Relaxed surfaces of LaOSe (Cmce)

Miller indices refer to the conventional cell with roughly a = 13.7 Å, b = 6.1 Å, c = 6.1 Å. A slab's termination, or an adsorbate's site, needn't be the most stable one. Unless it was free, the lattice is the bulk crystal's, which may come from another functional.

A (100) slab (8 La, 8 O and 8 Se atoms), relaxed in r2SCAN:
24
Lattice="6.081 0 0 0 6.087 0 0 0 29.2601" pbc="T T F"
Se 4.454 1.492 7.791
Se 6.024 6.017 8.672
La 6.028 2.818 10.121
La 3.127 6.009 10.121
O 1.517 4.391 11.111
O 4.512 4.39 11.248
O 1.611 1.387 11.254
O 4.58 1.421 11.339
La 0.038 5.904 12.298
La 3.024 2.924 12.416
Se 3.876 0.693 14.627
Se 0.832 2.047 14.632
Se 5.235 3.744 14.632
Se 2.184 5.097 14.629
La 6.079 5.966 16.846
La 2.984 2.859 16.962
O 4.522 4.462 17.921
O 4.59 1.346 18.012
O 1.412 4.428 18.007
O 1.505 1.347 18.151
La 5.976 2.964 19.14
La 3.075 5.86 19.14
Se 3.081 2.974 20.591
Se 4.652 4.538 21.47

A (100) slab (8 La, 8 O and 8 Se atoms), relaxed in r2SCAN with the first 10 atoms held:
24
Lattice="6.081 0 0 0 6.087 0 0 0 26.9915" pbc="T T F"
O 1.52 1.48 11.225
O 4.561 1.563 11.225
O 1.52 4.524 11.225
O 4.561 4.607 11.225
La 3.04 0 12.361
La 0 3.043 12.361
Se 5.235 0.844 14.63
Se 2.195 2.2 14.63
Se 3.886 3.887 14.63
Se 0.846 5.243 14.63
Se 3.867 0.826 7.772
Se 0.827 2.217 7.772
Se 5.254 3.87 7.772
Se 2.214 5.261 7.772
La 0 0 10.009
La 3.04 3.043 10.009
La 3.04 0 16.742
La 0 3.043 16.742
O 1.5 1.498 18.023
O 4.541 1.545 18.023
O 1.54 4.542 18.023
O 4.581 4.589 18.023
La 0 0 18.992
La 3.04 3.043 18.992

A (311) slab (16 La, 16 O and 16 Se atoms), relaxed in r2SCAN:
48
Lattice="8.604 0 0 2.1447 9.3818 0 0 0 26.7424" pbc="T T F"
Se 2.156 3.041 6.927
O 8.61 6.662 8.126
O 4.29 6.742 8.23
Se 5.196 1.292 8.723
Se 7.658 1.292 8.743
La 2.101 7.517 8.719
La 6.495 7.45 8.716
La 4.209 4.447 8.815
La 8.684 4.387 8.816
Se 2.135 1.774 8.946
O 6.473 5.207 9.468
O 2.114 5.35 9.628
O 4.299 3.97 11.117
Se 8.636 8.564 11.071
O 8.598 3.931 11.169
Se 5.524 8.028 11.583
Se 3.117 8.077 11.578
La 4.337 1.647 11.77
La 8.569 1.66 11.811
La 2.152 4.727 11.923
La 6.445 4.764 11.863
O 2.186 2.409 12.59
O 6.416 2.491 12.59
Se 8.601 6.925 12.81
Se 4.301 5.92 13.932
O 4.341 0.973 14.152
O 8.571 1.055 14.153
La 2.146 8.119 14.819
La 2.188 1.803 14.931
La 6.457 8.081 14.88
La 6.421 1.817 14.972
Se 1.18 4.769 15.165
Se 7.378 4.817 15.16
O 4.304 8.914 15.573
O 8.603 8.876 15.626
Se 4.266 4.281 15.671
O 2.183 7.496 17.115
O 6.429 7.639 17.275
Se 8.622 1.69 17.796
La 8.693 8.399 17.927
La 4.217 8.459 17.926
Se 3.1 2.172 17.999
Se 5.561 2.172 18.019
La 2.197 5.328 18.024
La 6.406 5.395 18.026
O 8.612 6.103 18.513
O 4.292 6.184 18.617
Se 8.601 0.423 19.815

A (310) slab (12 La, 12 O and 12 Se atoms), relaxed in r2SCAN:
36
Lattice="6.081 0 0 0 11.3904 0 0 0 25.747" pbc="T T F"
Se 1.606 2.594 7.193
La 6.001 0.379 8.501
O 1.305 9.825 8.515
O 4.622 9.843 8.541
Se 6.011 3.604 8.563
La 6.004 8.143 8.569
Se 2.006 5.725 9.425
La 2.858 2.731 10.129
La 2.955 10.285 10.135
O 1.388 0.801 10.247
O 4.385 0.872 10.204
Se 3.793 6.991 10.5
Se 0.774 8.232 11.489
La 6.068 5.133 11.945
La 5.973 1.41 12.007
O 1.484 3.221 12.008
O 4.493 3.338 11.956
Se 5.157 9.607 12.444
Se 2.117 10.735 13.303
O 4.525 5.73 13.739
La 2.933 7.54 13.74
La 3.028 3.818 13.802
O 1.452 5.613 13.791
Se 3.814 0.719 14.258
Se 0.753 1.96 15.248
O 1.344 8.079 15.543
O 4.429 8.15 15.5
La 5.898 6.219 15.618
La 5.996 10.057 15.612
Se 5.046 3.226 16.322
La 2.963 0.808 17.178
Se 2.971 5.347 17.184
La 2.96 8.572 17.246
O 1.582 10.498 17.206
O 4.346 10.517 17.232
Se 4.647 6.357 18.554

A (111) slab (12 La, 12 O and 12 Se atoms), relaxed in r2SCAN with the first 14 atoms held:
36
Lattice="7.4592 0 0 2.4836 8.2378 0 0 0 27.9504" pbc="T T F"
Se 0.898 0.731 11.922
Se 1.586 3.018 11.926
O 4.988 3.022 12.922
O 6.196 7.09 12.978
Se 2.139 6.098 13.063
La 5.388 0.624 13.292
La 6.63 4.743 13.292
La 3.313 3.494 14.658
La 4.555 7.613 14.658
Se 7.803 2.14 14.887
O 3.747 1.148 14.973
O 4.954 5.216 15.029
Se 8.357 5.219 16.024
Se 9.045 7.507 16.028
Se 2.976 3.658 7.743
Se 2.273 1.561 8.649
O 7.511 6.727 9.099
O 6.299 2.551 9.205
La 6.516 0.288 9.339
La 7.829 4.33 9.316
La 4.509 3.113 10.542
La 5.823 7.22 10.583
Se 2.846 5.846 10.706
O 6.197 4.901 10.934
O 4.951 0.704 10.98
O 3.746 3.337 17.016
O 4.991 7.533 16.971
Se 7.097 2.392 17.245
La 4.12 1.018 17.367
La 5.434 5.125 17.408
La 2.114 3.908 18.635
La 3.427 7.95 18.611
O 3.644 5.687 18.745
O 2.432 1.511 18.851
Se 7.67 6.677 19.302
Se 6.967 4.579 20.207
